Relaxed structures from a DFT study of the reaction Ge-H* + WF6 → Ge-WF5* + HF (ligand exchange on a hydrogen-ended surface) on Ge(100)-(2×1), with one H on each dimer atom

They can include metastable forms and reference structures, such as a clean host or a free molecule. Learned potentials proposed many of the starting structures, and made any amorphous part.

A slab (F6Ge56H24W), relaxed in r2SCAN+rVV10 with the first 32 atoms held:
87
Lattice="11.3135 0 0 0 11.3135 0 0 0 27.5" pbc="T T F"
H 3.677 0.849 6.007
H 9.331 0.846 6
H 4.808 1.98 6.007
H 10.467 1.982 6
H 0.846 3.674 6
H 6.505 3.677 6.007
H 1.982 4.811 6
H 7.637 4.808 6.007
H 3.674 6.503 6
H 9.334 6.505 6.007
H 4.811 7.639 6
H 10.465 7.637 6.007
H 0.849 9.334 6.007
H 6.503 9.331 6
H 1.98 10.465 6.007
H 7.639 10.467 6
Ge 2.828 0 6.937
Ge 8.485 0 6.937
Ge 0 2.828 6.937
Ge 5.657 2.828 6.937
Ge 2.828 5.657 6.937
Ge 8.485 5.657 6.937
Ge 0 8.485 6.937
Ge 5.657 8.485 6.937
Ge 1.414 1.414 8.352
Ge 7.071 1.414 8.352
Ge 4.243 4.243 8.352
Ge 9.899 4.243 8.352
Ge 1.414 7.071 8.352
Ge 7.071 7.071 8.352
Ge 4.243 9.899 8.352
Ge 9.899 9.899 8.352
Ge 11.29 0.022 9.759
Ge 8.507 2.805 9.758
Ge 2.807 2.851 9.759
Ge 0.022 5.636 9.759
Ge 5.634 5.678 9.759
Ge 2.849 8.463 9.759
Ge 8.463 8.509 9.759
Ge 5.68 11.292 9.759
Ge 4.246 1.415 11.084
Ge 7.07 4.239 11.083
Ge 9.9 7.074 11.083
Ge 1.411 9.898 11.083
Ge 9.896 1.411 11.256
Ge 1.414 4.243 11.253
Ge 4.242 7.071 11.253
Ge 7.074 9.902 11.256
Ge 2.828 0 12.439
Ge 8.485 5.657 12.439
Ge 5.66 2.825 12.452
Ge 11.31 8.488 12.451
Ge 8.485 0 12.728
Ge -0.001 2.827 12.711
Ge 2.828 5.657 12.714
Ge 5.658 8.486 12.711
Ge 1.497 1.331 13.995
Ge 6.989 1.496 14.019
Ge 4.325 4.16 14.003
Ge 9.817 4.326 13.995
Ge 7.155 6.988 13.995
Ge 1.332 7.153 14.003
Ge 9.982 9.817 14.019
Ge 4.16 9.983 13.996
Ge 5.115 0.53 15.264
Ge 3.355 2.298 15.26
Ge 7.955 3.371 15.262
Ge 6.187 5.131 15.26
Ge 10.783 6.184 15.26
Ge 9.015 7.943 15.263
Ge 2.302 9.016 15.26
Ge 0.542 10.783 15.263
F 8.478 11.305 16.637
H 5.457 0.133 16.707
H 2.972 2.674 16.701
H 8.353 3.029 16.705
H 5.812 5.513 16.701
H 11.159 5.801 16.702
H 8.619 8.287 16.707
H 2.684 8.64 16.702
H 0.198 11.178 16.706
W 8.485 0.011 18.49
F 7.185 1.316 18.481
F 9.792 1.31 18.452
F 7.179 10.025 18.494
F 9.784 10.019 18.499
F 8.493 0.033 20.33

A slab (F6Ge56H24W), relaxed in r2SCAN+rVV10 with the first 32 atoms held:
87
Lattice="11.3135 0 0 0 11.3135 0 0 0 27.5" pbc="T T F"
H 3.677 0.849 6.007
H 9.331 0.846 6
H 4.808 1.98 6.007
H 10.467 1.982 6
H 0.846 3.674 6
H 6.505 3.677 6.007
H 1.982 4.811 6
H 7.637 4.808 6.007
H 3.674 6.503 6
H 9.334 6.505 6.007
H 4.811 7.639 6
H 10.465 7.637 6.007
H 0.849 9.334 6.007
H 6.503 9.331 6
H 1.98 10.465 6.007
H 7.639 10.467 6
Ge 2.828 0 6.937
Ge 8.485 0 6.937
Ge 0 2.828 6.937
Ge 5.657 2.828 6.937
Ge 2.828 5.657 6.937
Ge 8.485 5.657 6.937
Ge 0 8.485 6.937
Ge 5.657 8.485 6.937
Ge 1.414 1.414 8.352
Ge 7.071 1.414 8.352
Ge 4.243 4.243 8.352
Ge 9.899 4.243 8.352
Ge 1.414 7.071 8.352
Ge 7.071 7.071 8.352
Ge 4.243 9.899 8.352
Ge 9.899 9.899 8.352
Ge 11.291 0.022 9.76
Ge 8.508 2.805 9.758
Ge 2.806 2.851 9.759
Ge 0.022 5.637 9.759
Ge 5.634 5.679 9.759
Ge 2.848 8.463 9.759
Ge 8.463 8.507 9.759
Ge 5.681 11.291 9.758
Ge 4.245 1.414 11.082
Ge 7.07 4.24 11.081
Ge 9.9 7.073 11.087
Ge 1.412 9.898 11.087
Ge 9.899 1.413 11.255
Ge 1.414 4.245 11.254
Ge 4.239 7.07 11.254
Ge 7.071 9.899 11.255
Ge 5.656 2.829 12.447
Ge 8.487 5.651 12.441
Ge 2.833 11.311 12.442
Ge 11.309 8.489 12.455
Ge 8.484 0 12.719
Ge 0 2.83 12.714
Ge 2.826 5.658 12.721
Ge 5.654 8.484 12.713
Ge 1.502 1.332 13.992
Ge 6.986 1.497 14.004
Ge 4.325 4.159 14.006
Ge 9.817 4.325 14.006
Ge 7.151 6.982 13.991
Ge 1.327 7.156 14.011
Ge 9.977 9.821 14.018
Ge 4.158 9.981 14.006
Ge 5.126 0.529 15.265
Ge 3.359 2.294 15.263
Ge 7.954 3.358 15.265
Ge 6.19 5.125 15.263
Ge 10.776 6.189 15.27
Ge 9.004 7.947 15.26
Ge 2.294 9.02 15.27
Ge 0.536 10.792 15.261
H 5.507 0.15 16.706
H 2.973 2.672 16.702
H 8.335 2.977 16.706
H 5.812 5.511 16.702
H 11.151 5.812 16.713
H 8.585 8.299 16.693
H 2.673 8.645 16.712
H 0.186 11.211 16.695
F 9.33 10.46 18.019
F 9.824 8.11 19.042
F 0.366 9.91 19.015
W 9.949 9.847 19.645
F 10.093 0.271 20.233
F 8.216 9.765 20.259
F 10.553 9.248 21.278

A slab (F6Ge56H24W), relaxed in r2SCAN+rVV10 with the first 32 atoms held:
87
Lattice="11.3135 0 0 0 11.3135 0 0 0 27.5" pbc="T T F"
H 3.677 0.848 6.007
H 9.331 0.846 6
H 4.808 1.98 6.007
H 10.467 1.982 6
H 0.846 3.674 6
H 6.505 3.677 6.007
H 1.982 4.811 6
H 7.637 4.808 6.007
H 3.674 6.503 6
H 9.334 6.505 6.007
H 4.811 7.639 6
H 10.465 7.637 6.007
H 0.848 9.334 6.007
H 6.503 9.331 6
H 1.98 10.465 6.007
H 7.639 10.467 6
Ge 2.828 0 6.937
Ge 8.485 0 6.937
Ge 0 2.828 6.937
Ge 5.657 2.828 6.937
Ge 2.828 5.657 6.937
Ge 8.485 5.657 6.937
Ge 0 8.485 6.937
Ge 5.657 8.485 6.937
Ge 1.414 1.414 8.352
Ge 7.071 1.414 8.352
Ge 4.243 4.243 8.352
Ge 9.899 4.243 8.352
Ge 1.414 7.071 8.352
Ge 7.071 7.071 8.352
Ge 4.243 9.899 8.352
Ge 9.899 9.899 8.352
Ge 11.292 0.022 9.759
Ge 2.806 2.85 9.758
Ge 8.507 2.807 9.759
Ge 0.021 5.635 9.759
Ge 5.635 5.681 9.759
Ge 2.852 8.463 9.759
Ge 8.461 8.507 9.759
Ge 5.679 11.29 9.759
Ge 4.241 1.411 11.083
Ge 7.072 4.246 11.083
Ge 9.896 7.07 11.084
Ge 1.417 9.9 11.083
Ge 9.899 1.414 11.253
Ge 1.414 4.243 11.253
Ge 4.246 7.074 11.257
Ge 7.067 9.896 11.257
Ge 5.657 2.828 12.439
Ge 0 8.485 12.439
Ge 8.482 5.66 12.451
Ge 2.831 11.311 12.451
Ge 0 2.828 12.715
Ge 2.829 5.658 12.712
Ge 5.656 8.485 12.729
Ge 8.484 11.312 12.712
Ge 1.496 1.332 14.003
Ge 6.988 1.497 13.995
Ge 4.326 4.159 13.995
Ge 9.817 4.325 14.003
Ge 7.154 6.988 14.019
Ge 1.331 7.154 13.995
Ge 9.983 9.816 13.995
Ge 4.159 9.982 14.02
Ge 5.127 0.543 15.263
Ge 3.359 2.302 15.26
Ge 7.955 3.355 15.259
Ge 6.187 5.115 15.263
Ge 10.787 6.187 15.26
Ge 9.028 7.955 15.262
Ge 2.286 9.015 15.263
Ge 0.526 10.783 15.261
F 5.657 8.483 16.63
H 5.523 0.2 16.706
H 2.983 2.685 16.701
H 8.332 2.972 16.7
H 5.791 5.458 16.706
H 11.171 5.811 16.701
H 8.685 8.352 16.706
H 2.629 8.618 16.706
H 0.143 11.159 16.701
F 4.354 7.184 18.468
F 6.961 7.185 18.486
W 5.657 8.486 18.484
F 4.352 9.788 18.482
F 6.958 9.791 18.463
F 5.657 8.489 20.324

A slab (F5Ge56H23W), relaxed in r2SCAN+rVV10 with the first 32 atoms held:
85
Lattice="11.3135 0 0 0 11.3135 0 0 0 27.5" pbc="T T F"
H 3.677 0.849 6.007
H 9.331 0.846 6
H 4.808 1.98 6.007
H 10.467 1.982 6
H 0.846 3.674 6
H 6.505 3.677 6.007
H 1.982 4.811 6
H 7.637 4.808 6.007
H 3.674 6.503 6
H 9.334 6.505 6.007
H 4.811 7.639 6
H 10.465 7.637 6.007
H 0.849 9.334 6.007
H 6.503 9.331 6
H 1.98 10.465 6.007
H 7.639 10.467 6
Ge 2.828 0 6.937
Ge 8.485 0 6.937
Ge 0 2.828 6.937
Ge 5.657 2.828 6.937
Ge 2.828 5.657 6.937
Ge 8.485 5.657 6.937
Ge 0 8.485 6.937
Ge 5.657 8.485 6.937
Ge 1.414 1.414 8.352
Ge 7.071 1.414 8.352
Ge 4.243 4.243 8.352
Ge 9.899 4.243 8.352
Ge 1.414 7.071 8.352
Ge 7.071 7.071 8.352
Ge 4.243 9.899 8.352
Ge 9.899 9.899 8.352
Ge 11.29 0.022 9.759
Ge 2.807 2.85 9.76
Ge 8.507 2.804 9.755
Ge 0.023 5.635 9.757
Ge 5.635 5.68 9.758
Ge 2.851 8.462 9.756
Ge 8.462 8.509 9.76
Ge 5.678 11.292 9.757
Ge 4.244 1.413 11.085
Ge 7.068 4.235 11.078
Ge 9.898 7.069 11.083
Ge 1.421 9.905 11.082
Ge 9.897 1.413 11.254
Ge 1.414 4.245 11.254
Ge 4.244 7.077 11.252
Ge 7.067 9.901 11.257
Ge 5.66 2.825 12.447
Ge 8.486 5.645 12.438
Ge 0.011 8.476 12.441
Ge 2.836 11.31 12.45
Ge 8.473 0.006 12.721
Ge 11.311 2.826 12.709
Ge 2.836 5.66 12.708
Ge 5.648 8.497 12.721
Ge 1.494 1.331 13.99
Ge 6.983 1.502 14.022
Ge 4.328 4.165 13.994
Ge 9.813 4.315 14.003
Ge 7.135 6.974 13.98
Ge 1.353 7.163 14.005
Ge 9.999 9.836 13.99
Ge 4.161 9.992 14.03
Ge 10.817 6.165 15.249
Ge 9.037 7.903 15.202
Ge 5.111 0.556 15.283
Ge 3.345 2.313 15.25
Ge 7.952 3.363 15.279
Ge 6.184 5.125 15.271
Ge 2.294 9.027 15.284
Ge 0.534 10.796 15.276
H 5.459 0.229 16.739
H 2.957 2.7 16.687
H 8.337 2.987 16.717
H 5.782 5.509 16.7
H 11.152 5.823 16.708
H 2.664 8.638 16.723
F 6.79 9.278 16.693
H 0.148 11.215 16.699
F 8.58 10.775 17.352
W 8.422 8.934 17.513
F 10.3 8.89 17.5
F 7.627 7.29 17.868
F 8.749 8.865 19.343

A slab (F5Ge56H23W), relaxed in r2SCAN+rVV10 with the first 32 atoms held:
85
Lattice="11.3135 0 0 0 11.3135 0 0 0 27.5" pbc="T T F"
H 3.677 0.849 6.007
H 9.331 0.846 6
H 4.808 1.98 6.007
H 10.467 1.982 6
H 0.846 3.674 6
H 6.505 3.677 6.007
H 1.982 4.811 6
H 7.637 4.808 6.007
H 3.674 6.503 6
H 9.334 6.505 6.007
H 4.811 7.639 6
H 10.465 7.637 6.007
H 0.849 9.334 6.007
H 6.503 9.331 6
H 1.98 10.465 6.007
H 7.639 10.467 6
Ge 2.828 0 6.937
Ge 8.485 0 6.937
Ge 0 2.828 6.937
Ge 5.657 2.828 6.937
Ge 2.828 5.657 6.937
Ge 8.485 5.657 6.937
Ge 0 8.485 6.937
Ge 5.657 8.485 6.937
Ge 1.414 1.414 8.352
Ge 7.071 1.414 8.352
Ge 4.243 4.243 8.352
Ge 9.899 4.243 8.352
Ge 1.414 7.071 8.352
Ge 7.071 7.071 8.352
Ge 4.243 9.899 8.352
Ge 9.899 9.899 8.352
Ge 11.291 0.022 9.759
Ge 2.807 2.85 9.76
Ge 8.507 2.808 9.755
Ge 0.023 5.631 9.756
Ge 5.635 5.681 9.76
Ge 2.855 8.463 9.753
Ge 8.461 8.508 9.76
Ge 5.676 11.293 9.757
Ge 4.242 1.412 11.088
Ge 7.066 4.238 11.085
Ge 9.902 7.07 11.08
Ge 1.427 9.903 11.076
Ge 9.891 1.414 11.251
Ge 1.412 4.242 11.256
Ge 4.242 7.075 11.255
Ge 7.067 9.903 11.254
Ge 8.496 5.647 12.444
Ge 0.021 8.476 12.427
Ge 5.66 2.82 12.451
Ge 2.831 11.311 12.454
Ge 8.469 0.011 12.714
Ge 11.308 2.821 12.711
Ge 2.832 5.658 12.711
Ge 5.646 8.502 12.721
Ge 9.999 9.83 13.949
Ge 1.487 1.329 14.002
Ge 6.975 1.493 14.03
Ge 4.323 4.16 13.991
Ge 9.81 4.308 14.01
Ge 7.129 6.975 13.986
Ge 1.342 7.155 14.006
Ge 4.156 9.992 14.03
Ge 9.067 7.946 15.181
Ge 5.103 0.549 15.293
Ge 3.342 2.311 15.256
Ge 7.945 3.359 15.28
Ge 6.176 5.12 15.271
Ge 10.804 6.159 15.261
Ge 2.294 9.015 15.28
Ge 0.524 10.775 15.263
F 7.545 10.023 16.149
H 2.952 2.709 16.689
H 8.33 2.99 16.721
H 5.768 5.507 16.698
H 11.15 5.82 16.719
H 2.665 8.634 16.721
H 0.107 11.151 16.694
H 5.432 0.21 16.751
F 6.096 8.335 17.332
W 7.922 8.668 17.407
F 7.962 6.863 17.815
F 9.63 8.632 18.139
F 7.769 10.132 18.544

A slab (F5Ge56H23W), relaxed in r2SCAN+rVV10 with the first 32 atoms held:
85
Lattice="11.3135 0 0 0 11.3135 0 0 0 27.5" pbc="T T F"
H 3.677 0.848 6.007
H 9.331 0.846 6
H 4.808 1.98 6.007
H 10.467 1.982 6
H 0.846 3.674 6
H 6.505 3.677 6.007
H 1.982 4.811 6
H 7.637 4.808 6.007
H 3.674 6.503 6
H 9.334 6.505 6.007
H 4.811 7.639 6
H 10.465 7.637 6.007
H 0.848 9.334 6.007
H 6.503 9.331 6
H 1.98 10.465 6.007
H 7.639 10.467 6
Ge 2.828 0 6.937
Ge 8.485 0 6.937
Ge 0 2.828 6.937
Ge 5.657 2.828 6.937
Ge 2.828 5.657 6.937
Ge 8.485 5.657 6.937
Ge 0 8.485 6.937
Ge 5.657 8.485 6.937
Ge 1.414 1.414 8.352
Ge 7.071 1.414 8.352
Ge 4.243 4.243 8.352
Ge 9.899 4.243 8.352
Ge 1.414 7.071 8.352
Ge 7.071 7.071 8.352
Ge 4.243 9.899 8.352
Ge 9.899 9.899 8.352
Ge 11.289 0.022 9.761
Ge 8.507 2.802 9.753
Ge 2.807 2.85 9.76
Ge 0.025 5.634 9.757
Ge 5.635 5.68 9.76
Ge 2.849 8.463 9.756
Ge 8.462 8.509 9.761
Ge 5.678 11.294 9.758
Ge 4.245 1.415 11.088
Ge 7.067 4.23 11.078
Ge 9.901 7.069 11.081
Ge 1.419 9.904 11.086
Ge 9.895 1.414 11.256
Ge 1.415 4.244 11.256
Ge 4.242 7.079 11.252
Ge 7.068 9.903 11.256
Ge 8.495 5.636 12.428
Ge 0.009 8.473 12.446
Ge 5.659 2.826 12.455
Ge 2.838 11.31 12.451
Ge 8.468 0.01 12.723
Ge -0.001 2.826 12.711
Ge 2.835 5.661 12.711
Ge 5.645 8.502 12.715
Ge 1.498 1.334 13.99
Ge 6.978 1.5 14.032
Ge 4.328 4.17 14.003
Ge 9.816 4.314 14.007
Ge 7.14 6.971 13.95
Ge 1.349 7.16 14.011
Ge 9.996 9.841 13.989
Ge 4.164 9.996 14.031
Ge 9.025 7.899 15.184
Ge 5.107 0.555 15.295
Ge 3.345 2.316 15.257
Ge 7.956 3.363 15.281
Ge 6.196 5.133 15.264
Ge 10.813 6.164 15.263
Ge 2.297 9.026 15.281
Ge 0.539 10.796 15.271
F 6.973 9.463 16.122
H 2.947 2.705 16.69
H 8.337 2.994 16.723
H 5.822 5.548 16.696
H 11.152 5.819 16.72
H 2.665 8.642 16.722
H 0.156 11.208 16.697
H 5.444 0.225 16.753
F 8.659 10.904 17.315
W 8.314 9.079 17.392
F 10.12 9.035 17.799
F 8.347 7.386 18.154
F 6.843 9.246 18.518

A slab (F5Ge56H23W), relaxed in r2SCAN+rVV10 with the first 32 atoms held:
85
Lattice="11.3135 0 0 0 11.3135 0 0 0 27.5" pbc="T T F"
H 3.677 0.849 6.007
H 9.331 0.846 6
H 4.808 1.98 6.007
H 10.467 1.982 6
H 0.846 3.674 6
H 6.505 3.677 6.007
H 1.982 4.811 6
H 7.637 4.808 6.007
H 3.674 6.503 6
H 9.334 6.505 6.007
H 4.811 7.639 6
H 10.465 7.637 6.007
H 0.849 9.334 6.007
H 6.503 9.331 6
H 1.98 10.465 6.007
H 7.639 10.467 6
Ge 2.828 0 6.937
Ge 8.485 0 6.937
Ge 0 2.828 6.937
Ge 5.657 2.828 6.937
Ge 2.828 5.657 6.937
Ge 8.485 5.657 6.937
Ge 0 8.485 6.937
Ge 5.657 8.485 6.937
Ge 1.414 1.414 8.352
Ge 7.071 1.414 8.352
Ge 4.243 4.243 8.352
Ge 9.899 4.243 8.352
Ge 1.414 7.071 8.352
Ge 7.071 7.071 8.352
Ge 4.243 9.899 8.352
Ge 9.899 9.899 8.352
Ge 11.29 0.022 9.759
Ge 2.807 2.849 9.76
Ge 8.507 2.808 9.755
Ge 0.023 5.631 9.756
Ge 5.635 5.681 9.76
Ge 2.855 8.463 9.753
Ge 8.461 8.508 9.76
Ge 5.676 11.293 9.758
Ge 4.242 1.413 11.088
Ge 7.066 4.238 11.085
Ge 9.902 7.07 11.079
Ge 1.427 9.903 11.076
Ge 9.892 1.414 11.251
Ge 1.413 4.242 11.256
Ge 4.243 7.076 11.255
Ge 7.067 9.903 11.255
Ge 8.497 5.647 12.444
Ge 0.021 8.476 12.427
Ge 5.66 2.82 12.451
Ge 2.831 11.311 12.454
Ge 8.468 0.012 12.714
Ge 11.309 2.821 12.711
Ge 2.833 5.658 12.71
Ge 5.647 8.502 12.722
Ge 9.999 9.831 13.95
Ge 1.487 1.329 14.002
Ge 6.975 1.493 14.03
Ge 4.323 4.16 13.992
Ge 9.811 4.307 14.01
Ge 7.13 6.974 13.987
Ge 1.343 7.154 14.004
Ge 4.156 9.992 14.031
Ge 9.07 7.943 15.18
Ge 5.102 0.549 15.294
Ge 3.341 2.311 15.256
Ge 7.946 3.359 15.28
Ge 6.177 5.119 15.272
Ge 10.807 6.157 15.26
Ge 2.293 9.014 15.279
Ge 0.524 10.775 15.263
F 7.505 9.984 16.145
H 2.952 2.709 16.689
H 8.331 2.99 16.721
H 5.773 5.507 16.699
H 11.154 5.819 16.717
H 2.66 8.632 16.72
H 0.109 11.15 16.695
H 5.432 0.212 16.752
F 6.115 8.3 17.392
W 7.937 8.657 17.414
F 8.005 6.852 17.823
F 9.651 8.635 18.129
F 7.799 10.138 18.531
